Relaxed structures from a DFT study of SiClI3 adsorbed on Si-terminated NiSi2(111)

They can include metastable forms and reference structures, such as a clean host or a free molecule. Learned potentials proposed many of the starting structures, and made any amorphous part.

A slab (ClI3Ni36Si73), relaxed in rev-vdW-DF2 with the first 54 atoms held:
113
Lattice="11.5344 0 0 -5.7672 9.9891 0 0 0 30" pbc="T T F"
Si 0 2.22 6
Si 3.845 2.22 6
Si 7.69 2.22 6
Si -1.922 5.55 6
Si 1.922 5.55 6
Si 5.767 5.55 6
Si -3.845 8.879 6
Si 0 8.879 6
Si 3.845 8.879 6
Ni 1.922 1.11 6.785
Ni 5.767 1.11 6.785
Ni 9.612 1.11 6.785
Ni 0 4.44 6.785
Ni 3.845 4.44 6.785
Ni 7.69 4.44 6.785
Ni -1.922 7.769 6.785
Ni 1.922 7.769 6.785
Ni 5.767 7.769 6.785
Si 0 0 7.57
Si 3.845 0 7.57
Si 7.69 0 7.57
Si -1.922 3.33 7.57
Si 1.922 3.33 7.57
Si 5.767 3.33 7.57
Si -3.845 6.659 7.57
Si 0 6.659 7.57
Si 3.845 6.659 7.57
Si 1.922 1.11 9.139
Si 5.767 1.11 9.139
Si 9.612 1.11 9.139
Si 0 4.44 9.139
Si 3.845 4.44 9.139
Si 7.69 4.44 9.139
Si -1.922 7.769 9.139
Si 1.922 7.769 9.139
Si 5.767 7.769 9.139
Ni 0 0 9.924
Ni 3.845 0 9.924
Ni 7.69 0 9.924
Ni -1.922 3.33 9.924
Ni 1.922 3.33 9.924
Ni 5.767 3.33 9.924
Ni -3.845 6.659 9.924
Ni 0 6.659 9.924
Ni 3.845 6.659 9.924
Si 0 2.22 10.709
Si 3.845 2.22 10.709
Si 7.69 2.22 10.709
Si -1.922 5.55 10.709
Si 1.922 5.55 10.709
Si 5.767 5.55 10.709
Si -3.845 8.879 10.709
Si 0 8.879 10.709
Si 3.845 8.879 10.709
Si -1.889 3.31 12.272
Si 1.956 3.311 12.273
Si 5.801 3.31 12.272
Si -3.811 6.64 12.272
Si 0.034 6.639 12.271
Si 3.879 6.64 12.271
Si -5.734 9.969 12.273
Si -1.888 9.969 12.273
Si 1.956 9.97 12.271
Ni 0.035 2.199 13.063
Ni 3.882 2.199 13.063
Ni 7.726 2.2 13.065
Ni -1.887 5.528 13.065
Ni 1.959 5.53 13.061
Ni 5.805 5.528 13.065
Ni -3.808 8.857 13.063
Ni 0.038 8.857 13.06
Ni 3.88 8.857 13.061
Si 1.961 1.087 13.85
Si 5.806 1.086 13.851
Si 9.651 1.086 13.852
Si 0.04 4.418 13.852
Si 3.883 4.418 13.851
Si 7.729 4.417 13.855
Si -1.883 7.747 13.851
Si 1.961 7.747 13.855
Si 5.805 7.747 13.851
Si 0.053 2.189 15.447
Si 3.902 2.189 15.447
Si 7.745 2.189 15.447
Si -1.869 5.517 15.447
Si 1.977 5.521 15.442
Si 5.823 5.517 15.447
Si -3.79 8.845 15.447
Si 0.058 8.845 15.442
Si 3.897 8.847 15.442
Ni 1.978 1.078 16.151
Ni 5.824 1.076 16.152
Ni 9.665 1.076 16.153
Ni 0.055 4.41 16.153
Ni 3.899 4.41 16.153
Ni 7.744 4.408 16.16
Ni -1.864 7.737 16.152
Ni 1.978 7.737 16.162
Ni 5.819 7.737 16.153
Si -1.868 3.298 16.894
Si 1.976 3.3 16.888
Si 5.822 3.297 16.893
Si -3.79 6.628 16.892
Si 0.054 6.628 16.89
Si 3.9 6.628 16.889
Si -5.715 9.957 16.888
Si -1.866 9.956 16.886
Si 1.977 9.958 16.89
I -0.029 2.238 20.076
I 3.991 2.239 20.065
I -3.786 8.746 20.061
Si 1.984 1.076 20.881
Cl 1.988 1.071 22.936

A slab (ClI3Ni36Si73), relaxed in rev-vdW-DF2 with the first 54 atoms held:
113
Lattice="11.5344 0 0 -5.7672 9.9891 0 0 0 30" pbc="T T F"
Si 0 2.22 6
Si 3.845 2.22 6
Si 7.69 2.22 6
Si -1.922 5.55 6
Si 1.922 5.55 6
Si 5.767 5.55 6
Si -3.845 8.879 6
Si 0 8.879 6
Si 3.845 8.879 6
Ni 1.922 1.11 6.785
Ni 5.767 1.11 6.785
Ni 9.612 1.11 6.785
Ni 0 4.44 6.785
Ni 3.845 4.44 6.785
Ni 7.69 4.44 6.785
Ni -1.922 7.769 6.785
Ni 1.922 7.769 6.785
Ni 5.767 7.769 6.785
Si 0 0 7.57
Si 3.845 0 7.57
Si 7.69 0 7.57
Si -1.922 3.33 7.57
Si 1.922 3.33 7.57
Si 5.767 3.33 7.57
Si -3.845 6.659 7.57
Si 0 6.659 7.57
Si 3.845 6.659 7.57
Si 1.922 1.11 9.139
Si 5.767 1.11 9.139
Si 9.612 1.11 9.139
Si 0 4.44 9.139
Si 3.845 4.44 9.139
Si 7.69 4.44 9.139
Si -1.922 7.769 9.139
Si 1.922 7.769 9.139
Si 5.767 7.769 9.139
Ni 0 0 9.924
Ni 3.845 0 9.924
Ni 7.69 0 9.924
Ni -1.922 3.33 9.924
Ni 1.922 3.33 9.924
Ni 5.767 3.33 9.924
Ni -3.845 6.659 9.924
Ni 0 6.659 9.924
Ni 3.845 6.659 9.924
Si 0 2.22 10.709
Si 3.845 2.22 10.709
Si 7.69 2.22 10.709
Si -1.922 5.55 10.709
Si 1.922 5.55 10.709
Si 5.767 5.55 10.709
Si -3.845 8.879 10.709
Si 0 8.879 10.709
Si 3.845 8.879 10.709
Si -1.889 3.31 12.271
Si 1.956 3.31 12.272
Si 5.801 3.31 12.271
Si -3.811 6.64 12.271
Si 0.033 6.64 12.273
Si 3.879 6.64 12.273
Si -5.734 9.97 12.272
Si -1.889 9.97 12.272
Si 1.956 9.97 12.273
Ni 0.037 2.198 13.065
Ni 3.88 2.199 13.065
Ni 7.726 2.201 13.061
Ni -1.888 5.528 13.061
Ni 1.959 5.527 13.063
Ni 5.805 5.528 13.061
Ni -3.809 8.859 13.065
Ni 0.035 8.859 13.063
Ni 3.882 8.859 13.063
Si 1.96 7.747 13.85
Si 1.961 1.088 13.855
Si 5.806 1.089 13.852
Si 9.65 1.088 13.851
Si 0.037 4.418 13.851
Si 3.884 4.418 13.851
Si 7.728 4.417 13.855
Si -1.884 7.746 13.852
Si 5.806 7.746 13.851
Si 0.055 2.188 15.447
Si 3.898 2.188 15.447
Si 7.744 2.191 15.442
Si -1.871 5.517 15.442
Si 1.977 5.515 15.447
Si 5.825 5.516 15.442
Si -3.79 8.849 15.447
Si 0.052 8.849 15.447
Si 3.902 8.849 15.447
Ni 1.976 1.079 16.16
Ni 5.822 1.081 16.153
Ni 9.665 1.081 16.153
Ni 0.052 4.408 16.153
Ni 3.902 4.408 16.153
Ni 7.745 4.408 16.161
Ni -1.87 7.736 16.153
Ni 1.977 7.738 16.151
Ni 5.824 7.736 16.153
Si -1.868 3.298 16.889
Si 1.977 3.299 16.893
Si 5.821 3.298 16.89
Si -3.791 6.629 16.89
Si 0.052 6.628 16.888
Si 3.901 6.627 16.887
Si -5.714 9.957 16.893
Si -1.869 9.958 16.893
Si 1.976 9.96 16.888
I 1.972 5.42 20.07
I -0.039 8.901 20.065
I 3.982 8.902 20.07
Si 1.971 7.742 20.883
Cl 1.967 7.744 22.937

A slab (ClI3Ni36Si73), relaxed in rev-vdW-DF2 with the first 54 atoms held:
113
Lattice="11.5344 0 0 -5.7672 9.9891 0 0 0 30" pbc="T T F"
Si 0 2.22 6
Si 3.845 2.22 6
Si 7.69 2.22 6
Si -1.922 5.55 6
Si 1.922 5.55 6
Si 5.767 5.55 6
Si -3.845 8.879 6
Si 0 8.879 6
Si 3.845 8.879 6
Ni 1.922 1.11 6.785
Ni 5.767 1.11 6.785
Ni 9.612 1.11 6.785
Ni 0 4.44 6.785
Ni 3.845 4.44 6.785
Ni 7.69 4.44 6.785
Ni -1.922 7.769 6.785
Ni 1.922 7.769 6.785
Ni 5.767 7.769 6.785
Si 0 0 7.57
Si 3.845 0 7.57
Si 7.69 0 7.57
Si -1.922 3.33 7.57
Si 1.922 3.33 7.57
Si 5.767 3.33 7.57
Si -3.845 6.659 7.57
Si 0 6.659 7.57
Si 3.845 6.659 7.57
Si 1.922 1.11 9.139
Si 5.767 1.11 9.139
Si 9.612 1.11 9.139
Si 0 4.44 9.139
Si 3.845 4.44 9.139
Si 7.69 4.44 9.139
Si -1.922 7.769 9.139
Si 1.922 7.769 9.139
Si 5.767 7.769 9.139
Ni 0 0 9.924
Ni 3.845 0 9.924
Ni 7.69 0 9.924
Ni -1.922 3.33 9.924
Ni 1.922 3.33 9.924
Ni 5.767 3.33 9.924
Ni -3.845 6.659 9.924
Ni 0 6.659 9.924
Ni 3.845 6.659 9.924
Si 0 2.22 10.709
Si 3.845 2.22 10.709
Si 7.69 2.22 10.709
Si -1.922 5.55 10.709
Si 1.922 5.55 10.709
Si 5.767 5.55 10.709
Si -3.845 8.879 10.709
Si 0 8.879 10.709
Si 3.845 8.879 10.709
Si -1.889 3.31 12.271
Si 1.956 3.31 12.273
Si 5.801 3.31 12.273
Si -3.811 6.64 12.272
Si 0.033 6.64 12.272
Si 3.879 6.64 12.273
Si -5.733 9.969 12.271
Si -1.889 9.969 12.272
Si 1.956 9.969 12.271
Ni 0.035 2.198 13.061
Ni 3.881 2.197 13.063
Ni 7.728 2.198 13.06
Ni -1.886 5.529 13.065
Ni 1.958 5.529 13.063
Ni 5.805 5.529 13.063
Ni -3.807 8.858 13.065
Ni 0.036 8.858 13.065
Ni 3.881 8.86 13.061
Si 3.883 4.417 13.849
Si 1.96 1.088 13.852
Si 5.807 1.088 13.851
Si 9.651 1.087 13.855
Si 0.038 4.416 13.852
Si 7.729 4.416 13.851
Si -1.884 7.747 13.855
Si 1.962 7.748 13.852
Si 5.805 7.748 13.852
Si 0.052 2.187 15.442
Si 3.9 2.185 15.447
Si 7.748 2.186 15.441
Si -1.867 5.519 15.447
Si 1.976 5.519 15.447
Si 5.825 5.519 15.447
Si -3.789 8.847 15.447
Si 0.054 8.847 15.447
Si 3.9 8.85 15.442
Ni 1.975 1.078 16.153
Ni 5.826 1.077 16.153
Ni 9.668 1.078 16.161
Ni 0.054 4.406 16.153
Ni 3.901 4.407 16.15
Ni 7.747 4.405 16.153
Ni -1.868 7.738 16.16
Ni 1.978 7.74 16.153
Ni 5.822 7.74 16.153
Si -1.868 3.299 16.89
Si 1.976 3.298 16.887
Si 5.824 3.297 16.886
Si -3.79 6.627 16.892
Si 0.054 6.628 16.893
Si 3.899 6.63 16.887
Si -5.712 9.957 16.889
Si -1.867 9.958 16.893
Si 1.977 9.957 16.89
I 3.913 2.086 20.072
I 1.898 5.563 20.072
I 5.916 5.569 20.075
Si 3.908 4.406 20.89
Cl 3.906 4.406 22.944

A slab (ClI3Ni36Si73), relaxed in rev-vdW-DF2 with the first 54 atoms held:
113
Lattice="11.5344 0 0 -5.7672 9.9891 0 0 0 30" pbc="T T F"
Si 0 2.22 6
Si 3.845 2.22 6
Si 7.69 2.22 6
Si -1.922 5.55 6
Si 1.922 5.55 6
Si 5.767 5.55 6
Si -3.845 8.879 6
Si 0 8.879 6
Si 3.845 8.879 6
Ni 1.922 1.11 6.785
Ni 5.767 1.11 6.785
Ni 9.612 1.11 6.785
Ni 0 4.44 6.785
Ni 3.845 4.44 6.785
Ni 7.69 4.44 6.785
Ni -1.922 7.769 6.785
Ni 1.922 7.769 6.785
Ni 5.767 7.769 6.785
Si 0 0 7.57
Si 3.845 0 7.57
Si 7.69 0 7.57
Si -1.922 3.33 7.57
Si 1.922 3.33 7.57
Si 5.767 3.33 7.57
Si -3.845 6.659 7.57
Si 0 6.659 7.57
Si 3.845 6.659 7.57
Si 1.922 1.11 9.139
Si 5.767 1.11 9.139
Si 9.612 1.11 9.139
Si 0 4.44 9.139
Si 3.845 4.44 9.139
Si 7.69 4.44 9.139
Si -1.922 7.769 9.139
Si 1.922 7.769 9.139
Si 5.767 7.769 9.139
Ni 0 0 9.924
Ni 3.845 0 9.924
Ni 7.69 0 9.924
Ni -1.922 3.33 9.924
Ni 1.922 3.33 9.924
Ni 5.767 3.33 9.924
Ni -3.845 6.659 9.924
Ni 0 6.659 9.924
Ni 3.845 6.659 9.924
Si 0 2.22 10.709
Si 3.845 2.22 10.709
Si 7.69 2.22 10.709
Si -1.922 5.55 10.709
Si 1.922 5.55 10.709
Si 5.767 5.55 10.709
Si -3.845 8.879 10.709
Si 0 8.879 10.709
Si 3.845 8.879 10.709
Si -1.889 3.311 12.272
Si 1.956 3.31 12.268
Si 5.801 3.311 12.272
Si -3.811 6.64 12.272
Si 0.033 6.639 12.272
Si 3.88 6.639 12.272
Si -5.732 9.969 12.272
Si -1.89 9.969 12.272
Si 1.956 9.97 12.274
Ni 0.038 2.2 13.061
Ni 3.879 2.2 13.061
Ni 7.726 2.2 13.063
Ni -1.886 5.528 13.067
Ni 1.959 5.526 13.061
Ni 5.804 5.528 13.067
Ni -3.808 8.858 13.067
Ni 0.035 8.857 13.063
Ni 3.882 8.857 13.062
Si 5.805 1.088 13.845
Si 9.652 1.088 13.846
Si 1.961 7.746 13.846
Si 1.961 1.088 13.853
Si 0.039 4.417 13.854
Si 3.883 4.417 13.853
Si 7.729 4.417 13.856
Si -1.883 7.747 13.856
Si 5.806 7.747 13.856
Si 0.058 2.19 15.439
Si 3.896 2.19 15.439
Si 7.744 2.188 15.445
Si -1.87 5.519 15.448
Si 1.977 5.514 15.439
Si 5.824 5.519 15.449
Si -3.79 8.845 15.449
Si 0.055 8.848 15.445
Si 3.9 8.847 15.445
Ni 5.818 1.08 16.144
Ni 9.67 1.08 16.145
Ni 1.978 7.734 16.144
Ni 1.977 1.079 16.16
Ni 0.055 4.408 16.16
Ni 3.899 4.408 16.16
Ni 7.745 4.407 16.164
Ni -1.867 7.738 16.164
Ni 5.822 7.738 16.164
Si -1.865 3.294 16.884
Si 1.977 3.298 16.889
Si 5.818 3.294 16.884
Si -3.79 6.628 16.898
Si 0.06 6.628 16.884
Si 3.894 6.628 16.885
Si -5.715 9.962 16.885
Si -1.866 9.963 16.884
Si 1.976 9.958 16.888
I 7.739 2.288 20.099
I -0.035 8.802 20.099
I 3.978 8.801 20.11
Si 1.97 9.961 20.922
Cl 1.964 9.965 22.976

A slab (ClI3Ni36Si73), relaxed in rev-vdW-DF2 with the first 54 atoms held:
113
Lattice="11.5344 0 0 -5.7672 9.9891 0 0 0 30" pbc="T T F"
Si 0 2.22 6
Si 3.845 2.22 6
Si 7.69 2.22 6
Si -1.922 5.55 6
Si 1.922 5.55 6
Si 5.767 5.55 6
Si -3.845 8.879 6
Si 0 8.879 6
Si 3.845 8.879 6
Ni 1.922 1.11 6.785
Ni 5.767 1.11 6.785
Ni 9.612 1.11 6.785
Ni 0 4.44 6.785
Ni 3.845 4.44 6.785
Ni 7.69 4.44 6.785
Ni -1.922 7.769 6.785
Ni 1.922 7.769 6.785
Ni 5.767 7.769 6.785
Si 0 0 7.57
Si 3.845 0 7.57
Si 7.69 0 7.57
Si -1.922 3.33 7.57
Si 1.922 3.33 7.57
Si 5.767 3.33 7.57
Si -3.845 6.659 7.57
Si 0 6.659 7.57
Si 3.845 6.659 7.57
Si 1.922 1.11 9.139
Si 5.767 1.11 9.139
Si 9.612 1.11 9.139
Si 0 4.44 9.139
Si 3.845 4.44 9.139
Si 7.69 4.44 9.139
Si -1.922 7.769 9.139
Si 1.922 7.769 9.139
Si 5.767 7.769 9.139
Ni 0 0 9.924
Ni 3.845 0 9.924
Ni 7.69 0 9.924
Ni -1.922 3.33 9.924
Ni 1.922 3.33 9.924
Ni 5.767 3.33 9.924
Ni -3.845 6.659 9.924
Ni 0 6.659 9.924
Ni 3.845 6.659 9.924
Si 0 2.22 10.709
Si 3.845 2.22 10.709
Si 7.69 2.22 10.709
Si -1.922 5.55 10.709
Si 1.922 5.55 10.709
Si 5.767 5.55 10.709
Si -3.845 8.879 10.709
Si 0 8.879 10.709
Si 3.845 8.879 10.709
Si -1.889 3.31 12.273
Si 1.957 3.31 12.273
Si 5.801 3.311 12.272
Si -3.811 6.64 12.272
Si 0.034 6.64 12.273
Si 3.879 6.64 12.272
Si -5.733 9.969 12.271
Si -1.889 9.97 12.271
Si 1.957 9.97 12.27
Ni 0.037 2.197 13.061
Ni 3.882 2.197 13.062
Ni 7.725 2.197 13.062
Ni -1.887 5.53 13.063
Ni 1.959 5.529 13.063
Ni 5.804 5.531 13.064
Ni -3.809 8.858 13.066
Ni 0.036 8.86 13.061
Ni 3.882 8.858 13.066
Si 0.039 4.416 13.847
Si 3.884 4.417 13.849
Si 7.728 4.417 13.85
Si 1.962 1.088 13.854
Si 5.806 1.087 13.854
Si 9.651 1.088 13.854
Si -1.882 7.748 13.851
Si 1.96 7.748 13.851
Si 5.806 7.748 13.855
Si 0.055 2.187 15.442
Si 3.902 2.186 15.443
Si 7.742 2.187 15.443
Si -1.87 5.521 15.446
Si 1.98 5.52 15.446
Si 5.822 5.521 15.447
Si -3.791 8.847 15.448
Si 3.899 8.848 15.448
Si 0.054 8.85 15.441
Ni 0.055 4.408 16.148
Ni 1.978 1.079 16.16
Ni 5.822 1.078 16.161
Ni 9.666 1.079 16.16
Ni 3.902 4.406 16.15
Ni 7.743 4.407 16.151
Ni -1.867 7.741 16.153
Ni 1.976 7.741 16.153
Ni 5.821 7.74 16.161
Si -1.869 3.3 16.881
Si 1.978 3.3 16.88
Si 5.821 3.3 16.889
Si -3.79 6.628 16.895
Si 0.054 6.63 16.887
Si 3.898 6.627 16.894
Si -5.713 9.959 16.889
Si -1.868 9.957 16.889
Si 1.977 9.957 16.889
I -1.954 5.521 20.048
I 2.07 5.516 20.049
Cl 0.055 2.445 20.08
Si 0.057 4.355 20.855
I 0.056 4.216 23.297
